Relaxed crystal structures

Hg2CdZnS4 (Pmm2), relaxed in r2SCAN:
{"group": "Pmm2", "cell": {"a": 4.056, "b": 4.06, "c": 11.71}, "sites": [["Zn", "1a", 0, 0, 0], ["S", "1c", 0.5, 0, 0.1044], ["Hg", "1d", 0.5, 0.5, 0.2373], ["S", "1b", 0, 0.5, 0.3702], ["Hg", "1a", 0, 0, 0.5025], ["S", "1c", 0.5, 0, 0.6356], ["Cd", "1d", 0.5, 0.5, 0.7648], ["S", "1b", 0, 0.5, 0.8951]]}

Hg2CdZnS4 (P-4), relaxed in r2SCAN:
{"group": "P-4", "cell": {"a": 5.775, "c": 17.319}, "sites": [["Zn", "1a", 0, 0, 0], ["Cd", "1c", 0.5, 0.5, 0], ["Zn", "2g", 0, 0.5, 0.1562], ["Cd", "2g", 0, 0.5, 0.8446], ["Hg", "2e", 0, 0, 0.3188], ["Hg", "2f", 0.5, 0.5, 0.326], ["Hg", "2g", 0, 0.5, 0.4938], ["S", "4h", 0.2203, 0.2513, 0.0779], ["S", "4h", 0.2401, 0.7312, 0.2335], ["S", "4h", 0.2533, 0.2401, 0.4113]]}

Hg2CdZnS4 (P2221), relaxed in r2SCAN:
{"group": "P222_1", "cell": {"a": 5.764, "b": 23.103, "c": 5.784}, "sites": [["Zn", "2c", 0, 0.0589, 0.25], ["Cd", "2d", 0.5, 0.9422, 0.25], ["Zn", "2d", 0.5, 0.1756, 0.25], ["Cd", "2c", 0, 0.8251, 0.25], ["Hg", "2c", 0, 0.2968, 0.25], ["Hg", "2d", 0.5, 0.6966, 0.25], ["Hg", "2d", 0.5, 0.4304, 0.25], ["Hg", "2c", 0, 0.5637, 0.25], ["S", "2a", 0.2182, 0, 0], ["S", "4e", 0.2521, 0.1168, 0.4709], ["S", "4e", 0.2694, 0.2335, 0.009], ["S", "4e", 0.2411, 0.3667, 0.4999], ["S", "2b", 0.2579, 0.5, 0]]}

Hg2CdZnS4 (P-4m2), relaxed in r2SCAN:
{"group": "P-4m2", "cell": {"a": 4.057, "c": 23.455}, "sites": [["S", "1a", 0, 0, 0], ["Zn", "2g", 0, 0.5, 0.0527], ["S", "2f", 0.5, 0.5, 0.1053], ["Cd", "2g", 0, 0.5, 0.8297], ["S", "2e", 0, 0, 0.2349], ["Hg", "2g", 0, 0.5, 0.3013], ["S", "2f", 0.5, 0.5, 0.3675], ["Hg", "2g", 0, 0.5, 0.5663], ["S", "1d", 0, 0, 0.5]]}

Hg2CdZnS4 (Cm), relaxed in r2SCAN:
{"group": "Cm", "cell": {"a": 13.505, "b": 4.057, "c": 21.39, "beta": 99.48}, "sites": [["Zn", "2a", 0, 0, 0], ["Zn", "2a", 0.7389, 0, 0.0744], ["Cd", "2a", 0.4856, 0, 0.154], ["Cd", "2a", 0.2397, 0, 0.2357], ["Zn", "2a", -0.0156, 0, 0.3167], ["Cd", "2a", 0.7304, 0, 0.3979], ["Hg", "2a", 0.4845, 0, 0.4805], ["Hg", "2a", 0.2397, 0, 0.5724], ["Hg", "2a", -0.0065, 0, 0.6581], ["Hg", "2a", 0.75, 0, 0.747], ["Hg", "2a", 0.5037, 0, 0.836], ["Hg", "2a", 0.258, 0, 0.9231], ["S", "2a", 0.1773, 0, 0.0237], ["S", "2a", 0.9165, 0, 0.0888], ["S", "2a", 0.6774, 0, 0.17], ["S", "2a", 0.4306, 0, 0.2627], ["S", "2a", 0.1595, 0, 0.3351], ["S", "2a", 0.921, 0, 0.4121], ["S", "2a", 0.6762, 0, 0.5053], ["S", "2a", 0.4316, 0, 0.5901], ["S", "2a", 0.1856, 0, 0.6803], ["S", "2a", 0.9416, 0, 0.7677], ["S", "2a", 0.6956, 0, 0.8552], ["S", "2a", 0.4504, 0, 0.9456]]}

Hg2CdZnS4 (P2), relaxed in r2SCAN:
{"group": "P2", "cell": {"a": 5.763, "b": 23.096, "c": 5.786, "beta": 90.01}, "sites": [["Zn", "1a", 0, 0.0589, 0], ["Cd", "1d", 0.5, 0.0578, 0.5], ["Zn", "1c", 0.5, 0.1765, 0], ["Hg", "1b", 0, 0.1746, 0.5], ["Hg", "1a", 0, 0.2985, 0], ["Cd", "1d", 0.5, 0.3027, 0.5], ["Hg", "1c", 0.5, 0.43, 0], ["Hg", "1b", 0, 0.4366, 0.5], ["Hg", "1a", 0, 0.564, 0], ["Hg", "1d", 0.5, 0.5691, 0.5], ["Hg", "1c", 0.5, 0.6965, 0], ["Hg", "1b", 0, 0.7032, 0.5], ["Cd", "1a", 0, 0.8251, 0], ["Zn", "1d", 0.5, 0.8244, 0.5], ["Cd", "1c", 0.5, 0.9424, 0], ["Zn", "1b", 0, 0.9411, 0.5], ["S", "2e", 0.2181, 0.0001, 0.7498], ["S", "2e", 0.2544, 0.1167, 0.2183], ["S", "2e", 0.271, 0.2349, 0.7601], ["S", "2e", 0.2437, 0.3666, 0.2536], ["S", "2e", 0.2578, 0.4999, 0.751], ["S", "2e", 0.2415, 0.6333, 0.2505], ["S", "2e", 0.2694, 0.7666, 0.741], ["S", "2e", 0.2522, 0.8833, 0.279]]}

Hg2CdZnS4 (P2), relaxed in HSEsol:
{"group": "P2", "cell": {"a": 5.707, "b": 22.96, "c": 5.706, "beta": 90}, "sites": [["Zn", "1a", 0, 0.0002, 0], ["Zn", "1d", 0.5, 0.0001, 0.5], ["Zn", "1b", 0, 0.1128, 0.5], ["Cd", "1c", 0.5, 0.1118, 0], ["Hg", "1a", 0, 0.2369, 0], ["Hg", "1d", 0.5, 0.2369, 0.5], ["Hg", "1b", 0, 0.3673, 0.5], ["Cd", "1c", 0.5, 0.3696, 0], ["Hg", "1a", 0, 0.5, 0], ["Hg", "1d", 0.5, 0.5, 0.5], ["Hg", "1b", 0, 0.6302, 0.5], ["Hg", "1c", 0.5, 0.6338, 0], ["Hg", "1a", 0, 0.7641, 0], ["Cd", "1d", 0.5, 0.7631, 0.5], ["Cd", "1b", 0, 0.8884, 0.5], ["Zn", "1c", 0.5, 0.8874, 0], ["S", "2e", 0.2356, 0.0534, 0.2645], ["S", "2e", 0.2371, 0.171, 0.7371], ["S", "2e", 0.2533, 0.303, 0.2467], ["S", "2e", 0.2494, 0.434, 0.7493], ["S", "2e", 0.2524, 0.5661, 0.2476], ["S", "2e", 0.2474, 0.6981, 0.7466], ["S", "2e", 0.2648, 0.8291, 0.2391], ["S", "2e", 0.2643, 0.9469, 0.7646]]}
